Relaxed point defects in IrGe2 (Fm-3m)

Each is one defect in a periodic cell, named by the atoms that it adds and removes. Nearby atoms may have rearranged, and its site needn't be the most stable one. Unless it was free, the lattice is the bulk crystal's, which may come from another functional.

One Ir vacancy (Ge32Ir15), relaxed in r2SCAN:
47
Lattice="-5.9164 5.9164 -5.9164 5.9164 5.9164 -5.9164 5.9164 -5.9164 -5.9164" pbc="T T T"
Ge 4.427 4.427 -13.297
Ir 2.935 2.935 -11.833
Ge 1.452 1.452 -10.381
Ge 4.427 4.427 -10.368
Ge 4.452 1.489 -10.344
Ge 7.381 1.489 -10.344
Ge 1.489 4.452 -10.344
Ge 1.489 7.381 -10.344
Ir 2.935 0 -8.898
Ir 8.898 0 -8.898
Ir 0 2.935 -8.898
Ir 5.916 2.982 -8.851
Ir 2.982 5.916 -8.851
Ir 0 8.898 -8.898
Ge 1.489 -1.489 -7.381
Ge 4.427 -1.465 -7.406
Ge 7.406 -1.465 -7.406
Ge -1.489 1.489 -7.381
Ge 1.489 1.489 -7.381
Ge 4.427 1.465 -7.406
Ge 7.406 1.465 -7.406
Ge -1.465 4.427 -7.406
Ge 1.465 4.427 -7.406
Ge 4.465 4.465 -7.368
Ge -1.465 7.406 -7.406
Ge 1.465 7.406 -7.406
Ir 2.982 -2.982 -5.916
Ir 0 0 -5.916
Ir 5.916 0 -5.916
Ir -2.982 2.982 -5.916
Ir 2.982 2.982 -5.916
Ir 0 5.916 -5.916
Ge 4.465 -4.465 -4.465
Ge 1.489 -1.489 -4.452
Ge -1.489 1.489 -4.452
Ge 1.489 1.489 -4.452
Ge -4.465 4.465 -4.465
Ge 4.465 4.465 -4.465
Ge 4.427 -1.465 -4.427
Ge 4.427 1.465 -4.427
Ge -1.465 4.427 -4.427
Ge 1.465 4.427 -4.427
Ir 2.935 0 -2.935
Ir 0 2.935 -2.935
Ge 1.452 -1.452 -1.452
Ge -1.452 1.452 -1.452
Ge 1.452 1.452 -1.452

One Ge vacancy (Ge31Ir16), relaxed in r2SCAN:
47
Lattice="-5.9164 5.9164 -5.9164 5.9164 5.9164 -5.9164 5.9164 -5.9164 -5.9164" pbc="T T T"
Ge 4.431 4.431 -16.261
Ir 5.906 2.971 -14.78
Ir 2.971 5.906 -14.78
Ge 4.433 4.433 -13.307
Ge 7.386 4.431 -13.306
Ge 4.431 7.386 -13.306
Ge 1.479 1.479 -13.249
Ir 2.99 2.99 -11.864
Ir 5.906 5.906 -11.845
Ge 1.479 -1.416 -10.354
Ge -1.416 1.479 -10.354
Ge 4.374 1.479 -10.354
Ge 7.396 1.479 -10.354
Ge 1.479 4.374 -10.354
Ge 1.479 7.396 -10.354
Ge 4.443 4.443 -10.344
Ir 5.906 -2.948 -8.862
Ir 5.904 2.969 -8.864
Ir -2.948 5.906 -8.862
Ir 2.969 5.904 -8.864
Ir 2.99 -0.032 -8.843
Ir -0.032 2.99 -8.843
Ge 1.479 1.479 -7.459
Ge 4.431 -4.428 -7.401
Ge 4.433 -1.475 -7.4
Ge 7.386 -1.473 -7.401
Ge 4.443 1.488 -7.39
Ge 7.396 1.479 -7.396
Ge -4.428 4.431 -7.401
Ge -1.475 4.433 -7.4
Ge 1.488 4.443 -7.39
Ge 4.442 4.442 -7.391
Ge -1.473 7.386 -7.401
Ge 1.479 7.396 -7.396
Ir 2.971 -2.948 -5.927
Ir 5.906 -0.013 -5.927
Ir -2.948 2.971 -5.927
Ir 2.969 2.969 -5.929
Ir -0.013 5.906 -5.927
Ir 5.885 5.885 -5.948
Ge 1.479 -1.479 -4.437
Ge 4.431 -1.473 -4.447
Ge -1.479 1.479 -4.437
Ge 1.479 1.479 -4.437
Ge 4.437 1.479 -4.437
Ge -1.473 4.431 -4.447
Ge 1.479 4.437 -4.437
